Relaxed surfaces of Rh3B (Cmcm)

Miller indices refer to the conventional cell with roughly a = 2.8 Å, b = 9.1 Å, c = 7.7 Å. A slab's termination, or an adsorbate's site, needn't be the most stable one. Unless it was free, the lattice is the bulk crystal's, which may come from another functional.

A (100) slab (14 B and 42 Rh atoms), relaxed in r2SCAN:
56
Lattice="7.6665 0 0 0 8.9737 0 0 0 22.7016" pbc="T T F"
Rh 7.321 3.206 7.235
Rh 3.488 5.766 7.235
Rh 5.593 0.871 7.345
B 1.432 2.18 7.307
Rh 4.482 3.315 7.258
Rh 0.648 5.658 7.258
B 5.265 6.792 7.307
Rh 1.759 8.102 7.345
Rh 3.098 1.32 8.144
Rh 6.931 7.652 8.144
B 5.881 2.482 8.511
Rh 2.031 3.747 8.514
Rh 5.864 5.226 8.514
B 2.048 6.491 8.511
Rh 0.467 1.02 8.644
Rh 4.3 7.952 8.644
B 2.093 1.996 9.873
Rh 4.431 3.276 9.928
Rh 0.597 5.696 9.928
B 5.926 6.977 9.873
Rh 5.808 0.797 9.99
Rh 7.193 3.273 9.982
Rh 3.36 5.699 9.982
Rh 1.974 8.175 9.99
Rh 0.663 1.212 11.324
Rh 3.342 1.158 11.324
B 5.742 2.433 11.324
Rh 1.965 3.606 11.324
Rh 5.799 5.367 11.324
B 1.909 6.54 11.324
Rh 4.496 7.76 11.324
Rh 7.175 7.814 11.324
Rh 5.808 0.797 12.658
Rh 4.431 3.276 12.72
Rh 7.193 3.273 12.666
Rh 0.597 5.696 12.72
Rh 3.36 5.699 12.666
Rh 1.974 8.175 12.658
B 2.093 1.996 12.774
B 5.926 6.977 12.774
Rh 0.467 1.02 14.004
Rh 4.3 7.952 14.004
B 5.881 2.482 14.137
Rh 2.031 3.747 14.134
Rh 5.864 5.226 14.134
B 2.048 6.491 14.137
Rh 3.098 1.32 14.504
Rh 6.931 7.652 14.504
Rh 5.593 0.871 15.303
B 1.432 2.18 15.341
B 5.265 6.792 15.341
Rh 1.759 8.102 15.303
Rh 7.321 3.206 15.413
Rh 4.482 3.315 15.39
Rh 0.648 5.658 15.39
Rh 3.488 5.766 15.413

A (100) slab with CO added as an adsorbate (14 B, 1 C, 1 O and 42 Rh atoms), relaxed in r2SCAN with the first 32 atoms held:
58
Lattice="7.6665 0 0 0 8.9737 0 0 0 22.7016" pbc="T T F"
Rh 7.321 3.206 5.985
Rh 4.482 3.315 6.008
Rh 0.648 5.658 6.008
Rh 3.488 5.766 5.985
Rh 5.593 0.871 6.095
B 1.432 2.18 6.057
B 5.265 6.792 6.057
Rh 1.76 8.102 6.095
Rh 3.098 1.32 6.894
Rh 6.931 7.652 6.894
B 5.881 2.482 7.261
Rh 2.031 3.747 7.264
Rh 5.864 5.225 7.264
B 2.048 6.49 7.261
Rh 0.467 1.02 7.394
Rh 4.3 7.952 7.394
B 2.092 1.996 8.624
B 5.926 6.977 8.624
Rh 5.808 0.797 8.74
Rh 4.431 3.276 8.678
Rh 7.193 3.273 8.732
Rh 0.597 5.696 8.678
Rh 3.36 5.699 8.732
Rh 1.974 8.175 8.74
Rh 0.663 1.212 10.074
Rh 3.341 1.158 10.074
B 5.742 2.433 10.074
Rh 1.966 3.606 10.074
Rh 5.799 5.367 10.074
B 1.909 6.54 10.074
Rh 4.496 7.76 10.074
Rh 7.175 7.814 10.074
Rh 5.822 0.804 11.409
Rh 7.19 3.287 11.418
Rh 3.35 5.715 11.421
Rh 1.973 8.188 11.39
B 2.098 1.979 11.542
Rh 4.43 3.282 11.466
Rh 0.599 5.707 11.484
B 5.93 6.969 11.522
Rh 4.295 7.976 12.741
Rh 0.473 1.023 12.778
Rh 2.022 3.736 12.844
B 5.885 2.496 12.894
Rh 5.854 5.199 12.893
B 1.997 6.521 12.898
Rh 6.925 7.637 13.213
Rh 3.089 1.309 13.285
Rh 5.588 0.876 14.048
B 1.422 2.207 14.105
Rh 4.47 3.317 14.136
Rh 3.499 5.775 14.143
B 5.264 6.798 14.055
Rh 7.321 3.238 14.174
Rh 1.805 8.103 14.174
Rh 0.693 5.679 14.286
C 0.987 7.094 15.672
O 0.755 7.227 16.81

A (100) slab with CO added as an adsorbate (14 B, 1 C, 1 O and 42 Rh atoms), relaxed in r2SCAN with the first 32 atoms held:
58
Lattice="7.6665 0 0 0 8.9737 0 0 0 22.7016" pbc="T T F"
Rh 7.321 3.206 5.985
Rh 4.482 3.315 6.008
Rh 0.648 5.658 6.008
Rh 3.488 5.766 5.985
Rh 5.593 0.871 6.095
B 1.432 2.18 6.057
B 5.265 6.792 6.057
Rh 1.76 8.102 6.095
Rh 3.098 1.32 6.894
Rh 6.931 7.652 6.894
B 5.881 2.482 7.261
Rh 2.031 3.747 7.264
Rh 5.864 5.225 7.264
B 2.048 6.49 7.261
Rh 0.467 1.02 7.394
Rh 4.3 7.952 7.394
B 2.092 1.996 8.624
B 5.926 6.977 8.624
Rh 5.808 0.797 8.74
Rh 4.431 3.276 8.678
Rh 7.193 3.273 8.732
Rh 0.597 5.696 8.678
Rh 3.36 5.699 8.732
Rh 1.974 8.175 8.74
Rh 0.663 1.212 10.074
Rh 3.341 1.158 10.074
B 5.742 2.433 10.074
Rh 1.966 3.606 10.074
Rh 5.799 5.367 10.074
B 1.909 6.54 10.074
Rh 4.496 7.76 10.074
Rh 7.175 7.814 10.074
Rh 5.818 0.797 11.398
Rh 7.189 3.27 11.411
Rh 3.352 5.69 11.416
Rh 1.989 8.172 11.414
B 2.108 2.014 11.528
Rh 4.423 3.274 11.468
Rh 0.598 5.693 11.471
B 5.922 6.982 11.529
Rh 0.488 1.028 12.745
B 5.837 2.477 12.847
Rh 4.312 7.967 12.78
Rh 2.012 3.754 12.93
Rh 5.866 5.236 12.865
B 2.042 6.474 12.898
Rh 3.113 1.327 13.225
Rh 6.945 7.653 13.251
Rh 5.677 0.883 14.121
B 1.451 2.172 14.09
Rh 0.634 5.651 14.149
B 5.27 6.787 14.092
Rh 1.776 8.102 14.052
Rh 7.276 3.165 14.234
Rh 3.49 5.752 14.17
Rh 4.532 3.321 14.253
C 5.814 2.399 15.583
O 5.816 2.305 16.758
